Relaxed structures: P-62m CaAgP(10-10) on Pnma BaCl2(001)

4 cells of CaAgP(10-10) on 3 of BaCl2(001), with [1-213] along [100]; the film is strained by −0.9% and −4.6% in the plane and +2.4% along its normal. The learned potential PET-MAD placed the film on the substrate, for up to three pairs of terminations. DFT then relaxed up to 6 Å on each side of the interface, with the rest of the substrate held and the rest of the film rigid, and the same atoms of each slab alone.

The interface (48 Ag, 24 Ba, 48 Ca, 48 Cl and 48 P atoms), relaxed in r2SCAN+rVV10:
216
Lattice="0 7.8231 0 -14.1229 0 0 0 0 57.6" pbc="T T F"
Cl -10.596 7.705 7.238
Cl -5.889 7.705 7.238
Cl -1.181 7.705 7.238
Ba -12.951 5.918 7.917
Ba -8.244 5.918 7.917
Ba -3.536 5.918 7.917
Cl -12.953 2.825 7.979
Cl -8.245 2.825 7.979
Cl -3.538 2.825 7.979
Cl -10.595 4.966 9.546
Cl -5.888 4.966 9.546
Cl -1.18 4.966 9.546
Ba -10.606 1.917 9.83
Ba -5.898 1.917 9.83
Ba -1.19 1.917 9.83
Cl -12.951 7.586 10.492
Cl -8.244 7.586 10.492
Cl -3.536 7.586 10.492
Cl -12.944 3.673 11.928
Cl -8.236 3.673 11.928
Cl -3.529 3.673 11.928
Ba -10.592 5.859 12.439
Ba -5.885 5.859 12.439
Ba -1.177 5.859 12.439
Cl -10.592 1.125 12.907
Cl -5.885 1.125 12.907
Cl -1.177 1.125 12.907
Cl -12.946 6.699 14.211
Cl -8.238 6.699 14.211
Cl -3.531 6.699 14.211
Ba -12.946 1.964 14.679
Ba -8.238 1.964 14.679
Ba -3.531 1.964 14.679
Cl -10.592 4.143 15.174
Cl -5.885 4.143 15.174
Cl -1.177 4.143 15.174
Cl -10.592 0.231 16.655
Cl -5.885 0.231 16.655
Cl -1.177 0.231 16.655
Ba -12.946 5.876 17.151
Ba -8.238 5.876 17.151
Ba -3.531 5.876 17.151
Cl -12.946 2.787 17.619
Cl -8.238 2.787 17.619
Cl -3.531 2.787 17.619
Cl -10.592 5.036 18.922
Cl -5.885 5.036 18.922
Cl -1.177 5.036 18.922
Ba -10.592 1.947 19.39
Ba -5.885 1.947 19.39
Ba -1.177 1.947 19.39
Cl -8.23 7.581 19.854
Cl -3.659 7.56 19.873
Cl -12.845 7.593 19.971
Cl -12.925 3.451 21.213
Cl -3.484 3.52 21.217
Cl -8.213 3.811 21.294
Ba -10.513 5.969 21.795
Ba -5.802 5.97 21.812
Ba -1.187 5.605 21.918
Cl -1.386 0.77 22.171
Cl -10.236 1.129 22.476
Cl -6.149 1.064 22.574
Cl -12.873 6.263 23.614
Ba -13.034 1.42 23.667
Cl -8.222 6.221 23.895
Cl -5.404 4.023 24.075
Cl -3.384 6.493 24.136
Ba -3.531 1.694 24.168
Cl -1.069 3.603 24.189
Ba -8.188 3.082 24.407
Cl -11.199 3.334 25.133
Ca -4.443 5.068 26.493
Ca -7.962 6.899 26.614
Ca -0.779 3.299 26.815
Ca -11.282 1.274 26.929
P -14.007 0.709 27.103
P -3.473 2.561 27.199
P -7.089 4.38 27.232
P -10.536 6.509 27.299
Ag -4.742 0.437 27.761
Ag -1.151 6.433 27.775
Ag -8.281 2.275 27.897
Ag -11.809 4.418 27.888
P -3.528 6.397 29.094
P -7.017 0.459 29.175
Ca -2.023 1.052 29.196
Ca -5.558 2.956 29.218
P -0.009 4.516 29.247
Ag -6.155 5.882 29.197
Ca -12.617 6.955 29.239
Ag -9.655 0.053 29.321
Ag -13.242 2.073 29.267
P -10.582 2.519 29.342
Ag -2.672 4.004 29.252
Ca -9.097 4.94 29.257
Ag -4.805 0.295 30.809
Ag -1.292 6.201 30.831
Ag -8.354 2.25 30.861
Ag -11.885 4.25 30.87
P -14.106 0.571 31.32
P -3.501 2.504 31.312
P -7.019 4.448 31.318
P -10.556 6.435 31.359
Ca -11.302 1.308 31.822
Ca -0.709 3.277 31.79
Ca -4.229 5.225 31.765
Ca -7.744 7.162 31.793
Ca -2.46 0.339 32.903
Ca -5.99 2.295 32.903
Ca -9.521 4.251 32.903
Ca -13.052 6.207 32.903
P -8.791 1.537 33.385
P -12.321 3.493 33.385
P -1.729 5.448 33.385
P -5.26 7.404 33.385
Ag -13.641 1.306 33.879
Ag -3.049 3.261 33.879
Ag -6.579 5.217 33.879
Ag -10.11 7.173 33.879
Ca -7.324 0.048 35.451
Ag -4.391 1.043 35.451
P -1.746 1.536 35.451
Ca -10.854 2.004 35.451
Ag -7.922 2.999 35.451
P -5.276 3.492 35.451
Ca -0.262 3.96 35.451
Ag -11.453 4.955 35.451
P -8.807 5.448 35.451
Ca -3.793 5.916 35.451
Ag -0.86 6.91 35.451
P -12.338 7.404 35.451
Ag -13.643 1.306 37.022
Ag -3.051 3.262 37.022
Ag -6.582 5.218 37.022
Ag -10.112 7.174 37.022
P -8.792 1.538 37.517
P -12.323 3.493 37.517
P -1.73 5.449 37.517
P -5.261 7.405 37.517
Ca -2.459 0.339 37.998
Ca -5.99 2.295 37.998
Ca -9.521 4.251 37.998
Ca -13.052 6.207 37.998
Ca -11.287 1.317 39.112
Ca -0.694 3.273 39.112
Ca -4.225 5.229 39.112
Ca -7.756 7.184 39.112
P -14.087 0.559 39.594
P -3.495 2.515 39.594
P -7.025 4.471 39.594
P -10.556 6.426 39.594
Ag -4.814 0.328 40.088
Ag -8.345 2.284 40.088
Ag -11.875 4.239 40.088
Ag -1.283 6.195 40.088
Ag -9.687 0.065 41.659
P -7.042 0.558 41.659
Ca -2.028 1.026 41.66
Ag -13.218 2.021 41.659
P -10.572 2.514 41.659
Ca -5.558 2.982 41.66
Ag -2.626 3.977 41.659
P -14.103 4.47 41.659
Ca -9.089 4.938 41.66
Ag -6.156 5.932 41.659
P -3.511 6.426 41.659
Ca -12.62 6.894 41.66
Ag -4.816 0.329 43.231
Ag -8.347 2.284 43.231
Ag -11.878 4.24 43.231
Ag -1.286 6.196 43.231
P -14.088 0.56 43.725
P -3.496 2.515 43.725
P -7.027 4.471 43.725
P -10.557 6.427 43.725
Ca -11.286 1.317 44.206
Ca -0.694 3.273 44.206
Ca -4.225 5.229 44.206
Ca -7.756 7.184 44.206
Ca -2.46 0.339 45.321
Ca -5.99 2.295 45.321
Ca -9.521 4.251 45.321
Ca -13.052 6.207 45.321
P -8.789 1.546 45.762
P -12.32 3.501 45.762
P -1.728 5.457 45.762
P -5.258 7.413 45.762
Ag -13.634 1.312 46.283
Ag -3.042 3.267 46.283
Ag -6.573 5.223 46.283
Ag -10.103 7.179 46.283
Ag -4.392 1.065 47.827
Ag -7.922 3.02 47.827
Ag -11.453 4.976 47.827
Ag -0.861 6.932 47.827
Ca -7.305 0.081 47.875
P -1.745 1.538 47.897
Ca -10.836 2.036 47.875
P -5.276 3.494 47.897
Ca -0.244 3.992 47.875
P -8.806 5.45 47.897
Ca -3.774 5.948 47.875
P -12.337 7.406 47.897
Ag -13.533 1.47 49.291
Ag -2.941 3.426 49.291
Ag -6.471 5.381 49.291
Ag -10.002 7.337 49.291
P -8.741 1.594 49.885
P -12.272 3.55 49.885
P -1.679 5.505 49.885
P -5.21 7.461 49.885
Ca -2.573 0.206 50.356
Ca -6.104 2.162 50.356
Ca -9.634 4.117 50.356
Ca -13.165 6.073 50.356

The strained slab of P-62m CaAgP(10-10) alone (48 Ag, 48 Ca and 48 P atoms), relaxed in r2SCAN+rVV10:
144
Lattice="0 7.8231 0 -14.1229 0 0 0 0 38.4" pbc="T T F"
Ca -11.411 1.143 7.394
Ca -0.82 3.098 7.394
Ca -4.35 5.054 7.394
Ca -7.881 7.01 7.393
P -14.042 0.586 7.862
P -3.45 2.541 7.862
P -6.981 4.497 7.862
P -10.511 6.453 7.862
Ag -4.709 0.445 8.477
Ag -8.236 2.399 8.476
Ag -11.771 4.357 8.476
Ag -1.175 6.311 8.476
P -7.051 0.507 9.833
P -10.581 2.463 9.833
P -14.112 4.419 9.833
P -3.519 6.374 9.833
Ag -9.69 0.042 9.925
Ca -2.017 1.012 9.878
Ag -13.221 1.998 9.926
Ca -5.547 2.968 9.879
Ag -2.629 3.953 9.926
Ca -9.079 4.923 9.878
Ag -6.16 5.909 9.925
Ca -12.609 6.88 9.879
Ag -4.816 0.276 11.479
Ag -8.348 2.233 11.478
Ag -11.877 4.188 11.478
Ag -1.286 6.144 11.478
P -14.091 0.52 11.974
P -3.499 2.475 11.974
P -7.03 4.431 11.974
P -10.561 6.387 11.974
Ca -11.289 1.277 12.436
Ca -0.697 3.233 12.435
Ca -4.228 5.188 12.436
Ca -7.758 7.144 12.435
Ca -2.46 0.302 13.543
Ca -5.991 2.258 13.543
Ca -9.521 4.214 13.543
Ca -13.052 6.17 13.543
P -8.791 1.5 14.025
P -12.321 3.456 14.025
P -1.729 5.412 14.025
P -5.26 7.367 14.025
Ag -13.641 1.269 14.519
Ag -3.049 3.225 14.519
Ag -6.579 5.18 14.519
Ag -10.11 7.136 14.519
Ca -7.324 0.011 16.091
Ag -4.391 1.006 16.09
P -1.746 1.5 16.09
Ca -10.854 1.967 16.091
Ag -7.922 2.962 16.09
P -5.276 3.455 16.09
Ca -0.262 3.923 16.091
Ag -11.453 4.918 16.09
P -8.807 5.411 16.09
Ca -3.793 5.879 16.091
Ag -0.86 6.873 16.09
P -12.338 7.367 16.09
Ag -13.643 1.27 17.662
Ag -3.051 3.225 17.662
Ag -6.582 5.181 17.662
Ag -10.112 7.137 17.662
P -8.792 1.501 18.156
P -12.323 3.457 18.156
P -1.731 5.412 18.156
P -5.261 7.368 18.156
Ca -2.46 0.302 18.638
Ca -5.99 2.258 18.638
Ca -9.521 4.214 18.638
Ca -13.052 6.17 18.638
Ca -11.287 1.28 19.752
Ca -0.694 3.236 19.752
Ca -4.225 5.192 19.752
Ca -7.756 7.147 19.752
P -14.087 0.522 20.233
P -3.495 2.478 20.233
P -7.025 4.434 20.233
P -10.556 6.389 20.233
Ag -4.814 0.291 20.728
Ag -8.345 2.247 20.728
Ag -11.875 4.202 20.728
Ag -1.283 6.158 20.728
Ag -9.687 0.028 22.299
P -7.042 0.522 22.299
Ca -2.028 0.989 22.3
Ag -13.218 1.984 22.299
P -10.573 2.477 22.299
Ca -5.558 2.945 22.3
Ag -2.626 3.94 22.299
P -14.103 4.433 22.299
Ca -9.089 4.901 22.3
Ag -6.157 5.896 22.299
P -3.511 6.389 22.299
Ca -12.62 6.857 22.3
Ag -4.816 0.292 23.871
Ag -8.347 2.247 23.871
Ag -11.878 4.203 23.871
Ag -1.286 6.159 23.871
P -14.088 0.523 24.365
P -3.496 2.479 24.365
P -7.027 4.434 24.365
P -10.557 6.39 24.365
Ca -11.286 1.28 24.846
Ca -0.694 3.236 24.846
Ca -4.225 5.192 24.846
Ca -7.756 7.148 24.846
Ca -2.46 0.302 25.96
Ca -5.991 2.258 25.96
Ca -9.521 4.214 25.96
Ca -13.052 6.17 25.96
P -8.789 1.509 26.402
P -12.32 3.465 26.402
P -1.728 5.42 26.402
P -5.258 7.376 26.402
Ag -13.634 1.275 26.923
Ag -3.042 3.231 26.923
Ag -6.573 5.186 26.923
Ag -10.103 7.142 26.923
Ca -7.305 0.044 28.515
Ag -4.392 1.028 28.466
P -1.745 1.502 28.537
Ca -10.836 1.999 28.515
Ag -7.922 2.983 28.466
P -5.276 3.458 28.537
Ca -0.244 3.955 28.515
Ag -11.453 4.939 28.466
P -8.806 5.413 28.537
Ca -3.774 5.911 28.515
Ag -0.861 6.895 28.466
P -12.337 7.369 28.537
Ag -13.533 1.433 29.93
Ag -2.941 3.389 29.93
Ag -6.472 5.345 29.93
Ag -10.002 7.301 29.93
P -8.741 1.557 30.524
P -12.272 3.513 30.524
P -1.679 5.469 30.524
P -5.21 7.425 30.524
Ca -2.573 0.169 30.996
Ca -6.104 2.125 30.996
Ca -9.634 4.081 30.996
Ca -13.165 6.036 30.996
